Relaxed structures: Pm-3m Ca3PN(100) on I4/mmm Na2HgO2(001)

2 cells of Ca3PN(100) on 4 of Na2HgO2(001), with [001] along [1-10]; the film is strained by +0.8% and +0.8% in the plane and −0.1% along its normal. The learned potential PET-MAD placed the film on the substrate, for up to three pairs of terminations. DFT then relaxed up to 6 Å on each side of the interface, with the rest of the substrate held and the rest of the film rigid, and the same atoms of each slab alone.

The interface (30 Ca, 12 Hg, 10 N, 24 Na, 24 O and 10 P atoms), relaxed in r2SCAN+rVV10:
110
Lattice="3.349 3.349 0 -6.698 6.698 0 0 0 57.6" pbc="T T F"
Na -1.667 1.675 7.294
Na -5.016 5.024 7.294
Na -1.667 5.023 7.294
Na -5.016 8.373 7.294
O -3.339 3.348 7.613
O 0.01 3.348 7.613
O -6.688 6.697 7.613
O -3.339 6.697 7.613
Hg -3.342 3.352 9.606
Hg 0.007 3.351 9.606
Hg -6.691 6.7 9.606
Hg -3.342 6.7 9.606
O -0.002 3.348 11.588
O 3.346 3.348 11.588
O -3.351 6.697 11.588
O -0.002 6.697 11.588
Na -1.674 1.674 11.95
Na 1.675 1.674 11.95
Na -5.023 5.024 11.95
Na -1.674 5.023 11.95
Na 0 0 13.875
Na -3.349 3.349 13.875
Na 0 3.349 13.875
Na -3.349 6.698 13.875
O -1.675 1.674 14.245
O 1.675 1.674 14.245
O -5.024 5.023 14.245
O -1.674 5.023 14.245
Hg -1.674 1.674 16.24
Hg 1.675 1.674 16.24
Hg -5.023 5.024 16.24
Hg -1.674 5.023 16.24
O -1.674 1.674 18.235
O 1.675 1.674 18.235
O -5.023 5.024 18.235
O -1.674 5.023 18.235
Na 0 0 18.606
Na -3.349 3.349 18.606
Na 0 3.349 18.606
Na -3.349 6.698 18.606
Na 1.673 1.681 20.515
Na -5.024 5.028 20.526
Na -1.68 1.685 20.566
Na -1.672 5.026 20.579
O -0.005 0.009 20.823
O -3.347 6.7 20.848
O -0.001 3.355 20.964
O -3.347 3.352 21.054
Hg -0.001 0.011 22.792
Hg -3.354 6.713 22.821
Hg -0.001 3.363 22.941
Hg -3.404 3.415 23.037
O -0.008 0.024 24.759
O -3.354 6.718 24.798
O -0.01 3.38 24.938
O -3.455 3.472 25.049
Na -1.63 1.651 25.178
Na -5.124 5.138 25.154
Na -1.741 5.107 25.166
Na -4.954 8.318 25.152
Ca 0.11 3.266 27.301
N -1.864 1.891 27.423
Ca -3.366 3.391 27.486
P -2.065 5.441 29.298
Ca -5.439 5.473 29.442
Ca -1.354 1.384 29.493
P 1.518 1.862 29.761
Ca -3.52 3.551 31.464
N -5.213 5.245 31.705
Ca -3.509 6.89 31.709
N -1.854 1.886 31.757
Ca -0.204 3.584 31.758
Ca -0.166 0.198 32.012
Ca -1.849 1.881 34.088
P 1.5 1.881 34.088
Ca -5.198 5.23 34.088
P -1.849 5.23 34.088
Ca -0.174 0.206 36.435
N -1.849 1.881 36.435
Ca -3.523 3.555 36.435
Ca -0.174 3.555 36.435
N -5.198 5.23 36.435
Ca -3.523 6.904 36.435
Ca -1.849 1.881 38.783
P 1.5 1.881 38.783
Ca -5.198 5.23 38.783
P -1.849 5.23 38.783
Ca -0.174 0.206 41.13
N -1.849 1.881 41.13
Ca -3.523 3.555 41.13
Ca -0.174 3.555 41.13
N -5.198 5.23 41.13
Ca -3.523 6.904 41.13
Ca -1.849 1.881 43.477
P 1.5 1.881 43.477
Ca -5.198 5.23 43.477
P -1.849 5.23 43.477
Ca -3.525 3.551 45.531
N -1.866 1.897 45.849
Ca -0.15 3.531 45.829
N -5.193 5.223 45.811
Ca -3.574 6.955 45.854
Ca -0.168 0.195 46.007
P -1.825 5.202 47.822
P 1.354 2.018 48.111
Ca -2.087 2.12 48.103
Ca -4.692 4.727 48.097
Ca -6.64 6.66 49.874
N -5.16 5.177 50.261
Ca -3.075 6.455 50.357

The strained slab of Pm-3m Ca3PN(100) alone (30 Ca, 10 N and 10 P atoms), relaxed in r2SCAN+rVV10:
50
Lattice="3.349 3.349 0 -6.698 6.698 0 0 0 38.4" pbc="T T F"
Ca 0.227 3.16 7.609
N -1.854 1.891 7.693
Ca -3.338 3.375 8.115
Ca -1.389 1.429 9.866
P -2.029 5.416 9.85
Ca -5.476 5.516 9.889
P 1.49 1.899 10.145
Ca -3.552 3.591 11.978
Ca -0.247 3.636 12.123
N -5.254 5.293 12.132
N -1.876 1.915 12.154
Ca -3.543 6.931 12.155
Ca -0.21 0.248 12.448
Ca -1.885 1.926 14.509
P 1.463 1.926 14.509
Ca -5.234 5.275 14.509
P -1.885 5.275 14.509
Ca -0.211 0.251 16.857
N -1.885 1.926 16.857
Ca -3.56 3.6 16.857
Ca -0.211 3.6 16.857
N -5.234 5.275 16.857
Ca -3.56 6.949 16.857
Ca -1.885 1.926 19.204
P 1.463 1.926 19.204
Ca -5.234 5.275 19.204
P -1.885 5.275 19.204
Ca -0.211 0.251 21.551
N -1.885 1.926 21.551
Ca -3.56 3.6 21.551
Ca -0.211 3.6 21.551
N -5.234 5.275 21.551
Ca -3.56 6.949 21.551
Ca -1.885 1.926 23.898
P 1.463 1.926 23.898
Ca -5.234 5.275 23.898
P -1.885 5.275 23.898
Ca -3.562 3.596 25.952
N -5.229 5.268 26.232
N -1.902 1.942 26.27
Ca -0.187 3.576 26.25
Ca -3.611 7 26.275
Ca -0.204 0.24 26.428
P -1.862 5.247 28.243
P 1.317 2.063 28.533
Ca -2.124 2.165 28.525
Ca -4.729 4.772 28.519
Ca -6.677 6.704 30.296
N -5.196 5.222 30.683
Ca -3.111 6.5 30.779

The interface (30 Ca, 12 Hg, 10 N, 24 Na, 24 O and 10 P atoms), relaxed in r2SCAN+rVV10:
110
Lattice="3.349 3.349 0 -6.698 6.698 0 0 0 57.6" pbc="T T F"
Na -1.667 1.675 7.012
Na -5.016 5.024 7.012
Na -1.667 5.023 7.012
Na -5.016 8.373 7.012
O -3.339 3.348 7.332
O 0.01 3.348 7.332
O -6.688 6.697 7.332
O -3.339 6.697 7.332
Hg -3.342 3.352 9.324
Hg 0.007 3.351 9.324
Hg -6.691 6.7 9.324
Hg -3.342 6.7 9.324
O -0.002 3.348 11.307
O 3.346 3.348 11.307
O -3.351 6.697 11.307
O -0.002 6.697 11.307
Na -1.674 1.674 11.668
Na 1.675 1.674 11.668
Na -5.023 5.024 11.668
Na -1.674 5.023 11.668
Na 0 0 13.593
Na -3.349 3.349 13.593
Na 0 3.349 13.593
Na -3.349 6.698 13.593
O -1.675 1.674 13.964
O 1.675 1.674 13.964
O -5.024 5.023 13.964
O -1.674 5.023 13.964
Hg -1.674 1.674 15.959
Hg 1.675 1.674 15.959
Hg -5.023 5.024 15.959
Hg -1.674 5.023 15.959
O -1.674 1.674 17.954
O 1.675 1.674 17.954
O -5.023 5.024 17.954
O -1.674 5.023 17.954
Na 0 0 18.324
Na -3.349 3.349 18.324
Na 0 3.349 18.324
Na -3.349 6.698 18.324
Na -1.673 5.022 20.246
Na -1.672 1.672 20.26
Na -5.021 5.021 20.302
Na -5.023 8.371 20.32
O 0.01 3.339 20.488
O -3.343 3.343 20.636
O -3.353 6.701 20.628
O 3.342 3.355 20.921
Hg -0.004 3.351 22.458
Hg -3.361 6.706 22.609
Hg 0.016 6.681 22.616
Hg -3.346 10.034 22.903
O 0.002 3.343 24.41
O -3.379 6.721 24.592
O 0.001 6.694 24.593
Na -1.58 8.273 24.88
O -3.304 9.984 24.928
Na 1.562 1.767 24.993
Na -1.611 4.958 24.986
Na -1.769 1.771 25.19
Ca -3.314 9.969 27.179
P 0.511 2.789 27.654
Ca -1.251 4.548 29.259
Ca 1.911 4.736 29.363
N -2.949 9.598 29.513
N 0.261 6.385 29.652
Ca -4.826 8.124 29.768
Ca -1.342 7.988 30.066
Ca 0.457 6.188 31.927
P 0.331 2.966 32.03
P -3.119 6.416 31.989
Ca -3.136 9.783 31.972
Ca -1.367 4.664 34.289
Ca 1.982 4.664 34.289
N 0.308 6.338 34.289
Ca -4.716 8.013 34.289
Ca -1.367 8.013 34.289
N -3.041 9.687 34.289
P 0.308 2.989 36.636
P -3.041 6.338 36.636
Ca 0.308 6.338 36.636
Ca -3.041 9.687 36.636
Ca -1.367 4.664 38.983
Ca 1.982 4.664 38.983
N 0.308 6.338 38.983
Ca -4.716 8.013 38.983
Ca -1.367 8.013 38.983
N -3.041 9.687 38.983
P 0.308 2.989 41.33
P -3.041 6.338 41.33
Ca 0.308 6.338 41.33
Ca -3.041 9.687 41.33
Ca -1.367 4.664 43.677
Ca 1.982 4.664 43.677
N 0.308 6.338 43.677
Ca -4.716 8.013 43.677
Ca -1.367 8.013 43.677
N -3.041 9.687 43.677
P 0.227 3.071 45.904
P -3.007 6.298 45.864
Ca 0.21 6.431 45.977
Ca -2.889 9.535 46.068
Ca 2.015 4.624 47.825
Ca -1.45 4.745 48.141
N 0.421 6.22 48.405
N -3.101 9.745 48.37
Ca -1.449 8.092 48.529
Ca -4.628 7.925 48.994
P -2.768 6.057 50.272
Ca 0.037 6.603 50.644

The strained slab of Pm-3m Ca3PN(100) alone (30 Ca, 10 N and 10 P atoms), relaxed in r2SCAN+rVV10:
50
Lattice="3.349 3.349 0 -6.698 6.698 0 0 0 38.4" pbc="T T F"
Ca -3.326 9.961 7.493
P 0.595 2.692 7.882
Ca -1.225 4.512 9.293
Ca 1.932 4.703 9.643
N -2.92 9.556 9.726
N 0.284 6.353 9.833
Ca -4.79 8.077 10.013
Ca -1.312 7.948 10.29
Ca 0.473 6.167 12.128
P -3.106 6.393 12.223
Ca -3.105 9.742 12.202
P 0.364 2.924 12.26
Ca -1.343 4.632 14.506
Ca 2.006 4.632 14.506
N 0.331 6.307 14.506
Ca -4.692 7.981 14.506
Ca -1.343 7.981 14.506
N -3.018 9.656 14.506
P 0.331 2.958 16.853
P -3.018 6.307 16.853
Ca 0.331 6.307 16.853
Ca -3.018 9.656 16.853
Ca -1.343 4.632 19.2
Ca 2.006 4.632 19.2
N 0.331 6.307 19.2
Ca -4.692 7.981 19.2
Ca -1.343 7.981 19.2
N -3.018 9.656 19.2
P 0.331 2.958 21.547
P -3.018 6.307 21.547
Ca 0.331 6.307 21.547
Ca -3.018 9.656 21.547
Ca -1.343 4.632 23.895
Ca 2.006 4.632 23.895
N 0.331 6.307 23.895
Ca -4.692 7.981 23.895
Ca -1.343 7.981 23.895
N -3.018 9.656 23.895
P 0.251 3.039 26.121
P -2.984 6.267 26.081
Ca 0.234 6.4 26.195
Ca -2.865 9.503 26.286
Ca 2.038 4.593 28.042
Ca -1.427 4.713 28.358
N 0.445 6.189 28.622
N -3.077 9.713 28.588
Ca -1.426 8.061 28.746
Ca -4.604 7.893 29.211
P -2.744 6.025 30.49
Ca 0.061 6.571 30.861
